Relaxed structures from a DFT study of EtCp adsorbed on Ni(111)

They can include metastable forms and reference structures, such as a clean host or a free molecule. Learned potentials proposed many of the starting structures, and made any amorphous part.

A slab (C7H9Ni64, net moment 38.5 μB), relaxed in rev-vdW-DF2 with the first 32 atoms held:
80
Lattice="9.8909 0 0 -4.9455 8.5658 0 0 0 25" pbc="T T F"
Ni 0 0 6
Ni 2.473 0 6
Ni 4.946 0 6
Ni 7.418 0 6
Ni -1.236 2.141 6
Ni 1.236 2.141 6
Ni 3.709 2.141 6
Ni 6.182 2.141 6
Ni -2.473 4.283 6
Ni 0 4.283 6
Ni 2.473 4.283 6
Ni 4.946 4.283 6
Ni -3.709 6.424 6
Ni -1.236 6.424 6
Ni 1.236 6.424 6
Ni 3.709 6.424 6
Ni 0 1.428 8.019
Ni 2.473 1.428 8.019
Ni 4.946 1.428 8.019
Ni 7.418 1.428 8.019
Ni -1.236 3.569 8.019
Ni 1.236 3.569 8.019
Ni 3.709 3.569 8.019
Ni 6.182 3.569 8.019
Ni -2.473 5.71 8.019
Ni 0 5.71 8.019
Ni 2.473 5.71 8.019
Ni 4.946 5.71 8.019
Ni -3.709 7.852 8.019
Ni -1.236 7.852 8.019
Ni 1.236 7.852 8.019
Ni 3.709 7.852 8.019
Ni 1.247 0.713 10.023
Ni 3.721 0.727 10.042
Ni 6.186 0.73 10.043
Ni 8.66 0.712 10.02
Ni 2.496 2.848 10.045
Ni 7.406 2.843 10.049
Ni 0.006 2.854 10.023
Ni -1.242 4.985 10.033
Ni 1.249 4.989 10.031
Ni 3.726 4.983 10.039
Ni 6.174 4.98 10.044
Ni -2.463 7.133 10.02
Ni 0.006 7.143 10.028
Ni 2.474 7.134 10.018
Ni 4.953 7.134 10.019
Ni 4.952 2.852 10.062
Ni -1.2 2.128 12.012
Ni 1.232 2.138 12.013
Ni -2.45 4.285 12.027
Ni 0.009 4.28 12.025
Ni 2.462 4.296 12.025
Ni -3.694 6.447 12.003
Ni -1.224 6.417 12.019
Ni 1.242 6.42 12.025
Ni 3.708 6.453 12.003
Ni 0.015 8.536 12.018
Ni 2.503 8.543 12.009
Ni -4.933 8.565 12.022
Ni -2.47 8.552 12.013
Ni 3.689 2.119 12.147
Ni 4.937 4.328 12.135
Ni 6.221 2.102 12.164
C 4.206 3.796 14.012
C 5.613 4.127 14.041
C 5.413 1.781 14.068
C 4.043 2.331 14.098
C 6.366 2.865 14.062
H -2.427 8.398 14.225
H 5.647 0.784 14.446
H 3.428 4.469 14.387
H 6.013 5.059 14.445
H 7.379 2.787 14.461
H 2.014 2.239 14.79
C 2.991 1.799 15.059
C 2.864 0.286 15.177
H -1.128 8.37 15.439
H 2.124 0.021 15.946
H 3.247 2.208 16.057

A slab (C7H9Ni64, net moment 38.7 μB), relaxed in rev-vdW-DF2 with the first 32 atoms held:
80
Lattice="9.8909 0 0 -4.9455 8.5658 0 0 0 25" pbc="T T F"
Ni 0 0 6
Ni 2.473 0 6
Ni 4.946 0 6
Ni 7.418 0 6
Ni -1.236 2.141 6
Ni 1.236 2.141 6
Ni 3.709 2.141 6
Ni 6.182 2.141 6
Ni -2.473 4.283 6
Ni 0 4.283 6
Ni 2.473 4.283 6
Ni 4.946 4.283 6
Ni -3.709 6.424 6
Ni -1.236 6.424 6
Ni 1.236 6.424 6
Ni 3.709 6.424 6
Ni 0 1.428 8.019
Ni 2.473 1.428 8.019
Ni 4.946 1.428 8.019
Ni 7.418 1.428 8.019
Ni -1.236 3.569 8.019
Ni 1.236 3.569 8.019
Ni 3.709 3.569 8.019
Ni 6.182 3.569 8.019
Ni -2.473 5.71 8.019
Ni 0 5.71 8.019
Ni 2.473 5.71 8.019
Ni 4.946 5.71 8.019
Ni -3.709 7.852 8.019
Ni -1.236 7.852 8.019
Ni 1.236 7.852 8.019
Ni 3.709 7.852 8.019
Ni 1.243 0.706 10.024
Ni 3.717 0.709 10.017
Ni 6.188 0.712 10.019
Ni 8.666 0.706 10.028
Ni 0.008 2.851 10.027
Ni 2.483 2.855 10.025
Ni 4.954 2.871 10.042
Ni 7.423 2.86 10.03
Ni -1.237 4.991 10.03
Ni 1.25 4.992 10.029
Ni -2.482 7.124 10.042
Ni 0.006 7.134 10.019
Ni 2.495 7.126 10.039
Ni 3.728 4.996 10.054
Ni 6.177 5 10.063
Ni 4.957 7.122 10.055
Ni 0.011 0.021 12.022
Ni 2.504 0.015 12.007
Ni 7.418 0.007 12.01
Ni -1.222 2.139 12.023
Ni 1.244 2.138 12.024
Ni 3.713 2.108 12.007
Ni 6.198 2.111 12.01
Ni -2.447 4.269 12.03
Ni 0.011 4.272 12.023
Ni 2.46 4.264 12.024
Ni -1.2 6.427 12.009
Ni 1.231 6.423 12.01
Ni 0.013 8.559 12.023
Ni 3.691 6.436 12.116
Ni 4.936 4.237 12.153
Ni -3.671 6.455 12.155
C 4.207 4.792 14.044
C 5.413 6.806 14.048
C 5.613 4.462 14.066
C 6.367 5.722 14.066
C 4.048 6.255 14.075
H 3.425 4.122 14.41
H -4.256 7.81 14.419
H 6.017 3.531 14.467
H -2.51 5.806 14.462
H 1.991 6.452 14.676
H 2.894 7.971 14.666
C 2.97 6.9 14.922
C 3.259 6.739 16.423
H 3.311 5.677 16.706
H 4.217 7.208 16.694
H 2.468 7.213 17.021

A slab (C7H9Ni64, net moment 38.5 μB), relaxed in rev-vdW-DF2 with the first 32 atoms held:
80
Lattice="9.8909 0 0 -4.9455 8.5658 0 0 0 25" pbc="T T F"
Ni 0 0 6
Ni 2.473 0 6
Ni 4.946 0 6
Ni 7.418 0 6
Ni -1.236 2.141 6
Ni 1.236 2.141 6
Ni 3.709 2.141 6
Ni 6.182 2.141 6
Ni -2.473 4.283 6
Ni 0 4.283 6
Ni 2.473 4.283 6
Ni 4.946 4.283 6
Ni -3.709 6.424 6
Ni -1.236 6.424 6
Ni 1.236 6.424 6
Ni 3.709 6.424 6
Ni 0 1.428 8.019
Ni 2.473 1.428 8.019
Ni 4.946 1.428 8.019
Ni 7.418 1.428 8.019
Ni -1.236 3.569 8.019
Ni 1.236 3.569 8.019
Ni 3.709 3.569 8.019
Ni 6.182 3.569 8.019
Ni -2.473 5.71 8.019
Ni 0 5.71 8.019
Ni 2.473 5.71 8.019
Ni 4.946 5.71 8.019
Ni -3.709 7.852 8.019
Ni -1.236 7.852 8.019
Ni 1.236 7.852 8.019
Ni 3.709 7.852 8.019
Ni 1.242 0.712 10.023
Ni 3.73 0.708 10.039
Ni -0.006 2.842 10.036
Ni 2.487 2.845 10.03
Ni 4.96 2.842 10.033
Ni 7.411 2.84 10.044
Ni -1.227 4.991 10.023
Ni 1.242 4.998 10.024
Ni 3.71 4.995 10.016
Ni 6.19 4.992 10.018
Ni -2.461 7.138 10.021
Ni 0.01 7.149 10.036
Ni 4.953 7.136 10.018
Ni 6.192 0.712 10.066
Ni 8.64 0.7 10.056
Ni 2.476 7.161 10.057
Ni -1.21 2.137 12.03
Ni 1.249 2.137 12.025
Ni 3.702 2.154 12.026
Ni -2.453 4.304 12.01
Ni 0.01 4.274 12.024
Ni 2.477 4.276 12.016
Ni 4.947 4.31 11.994
Ni -3.689 6.422 12.019
Ni -1.233 6.409 12.015
Ni 1.245 6.389 12.009
Ni 3.742 6.404 12.008
Ni -4.91 8.552 12.011
Ni -2.477 8.557 12.013
Ni 6.178 2.187 12.124
Ni -0.011 8.534 12.113
Ni 2.512 8.526 12.235
C 5.324 0.186 14.046
C 5.366 1.65 13.998
C 7.577 0.856 14.129
C 6.749 2.069 14.053
C 1.767 8.27 14.186
H 4.528 2.273 14.324
H 4.052 6.503 14.254
H 7.084 3.033 14.441
H 8.594 0.871 14.525
H 1.53 6.147 14.469
H -0.438 8.228 14.556
C 2.041 6.999 14.959
C 3.503 6.655 15.205
H 3.588 5.722 15.781
H 4.025 7.449 15.76
H 1.532 7.122 15.936

A slab (C7H9Ni64, net moment 38.5 μB), relaxed in rev-vdW-DF2 with the first 32 atoms held:
80
Lattice="9.8909 0 0 -4.9455 8.5658 0 0 0 25" pbc="T T F"
Ni 0 0 6
Ni 2.473 0 6
Ni 4.946 0 6
Ni 7.418 0 6
Ni -1.236 2.141 6
Ni 1.236 2.141 6
Ni 3.709 2.141 6
Ni 6.182 2.141 6
Ni -2.473 4.283 6
Ni 0 4.283 6
Ni 2.473 4.283 6
Ni 4.946 4.283 6
Ni -3.709 6.424 6
Ni -1.236 6.424 6
Ni 1.236 6.424 6
Ni 3.709 6.424 6
Ni 0 1.428 8.019
Ni 2.473 1.428 8.019
Ni 4.946 1.428 8.019
Ni 7.418 1.428 8.019
Ni -1.236 3.569 8.019
Ni 1.236 3.569 8.019
Ni 3.709 3.569 8.019
Ni 6.182 3.569 8.019
Ni -2.473 5.71 8.019
Ni 0 5.71 8.019
Ni 2.473 5.71 8.019
Ni 4.946 5.71 8.019
Ni -3.709 7.852 8.019
Ni -1.236 7.852 8.019
Ni 1.236 7.852 8.019
Ni 3.709 7.852 8.019
Ni 1.248 0.725 10.035
Ni 3.715 0.724 10.032
Ni 6.184 0.716 10.023
Ni 8.663 0.712 10.026
Ni 0.014 2.851 10.03
Ni 7.417 2.852 10.031
Ni -1.234 4.992 10.02
Ni 1.259 4.98 10.047
Ni 6.169 4.985 10.041
Ni -2.47 7.136 10.023
Ni 0.002 7.13 10.014
Ni 2.477 7.133 10.02
Ni 4.95 7.133 10.024
Ni 2.492 2.858 10.062
Ni 4.941 2.857 10.052
Ni 3.705 4.98 10.061
Ni 0.007 0.003 12.024
Ni 7.431 0 12.016
Ni -1.232 2.134 12.023
Ni 1.228 2.145 12.046
Ni 6.214 2.124 12.031
Ni -2.46 4.283 12.018
Ni -0.028 4.293 12.008
Ni -3.699 6.43 12.017
Ni -1.238 6.417 12.025
Ni 1.223 6.435 12.003
Ni 3.717 6.452 12.005
Ni -2.471 8.535 12.009
Ni 0.019 8.524 12
Ni 3.749 2.08 12.122
Ni 4.963 4.3 12.125
Ni 2.446 4.305 12.184
C 3.147 2.148 14.042
C 4.507 2.635 14.022
C 2.258 3.317 14.059
C 4.48 4.097 14.057
C 3.068 4.515 14.13
H 2.849 1.173 14.431
H 5.369 2.05 14.354
H 1.239 3.271 14.452
H 3.256 6.621 14.539
H 5.263 4.671 14.564
H 1.6 6.01 14.618
C 2.645 5.761 14.871
C 2.787 5.581 16.39
H 2.158 4.753 16.749
H 3.829 5.361 16.668
H 2.481 6.497 16.916
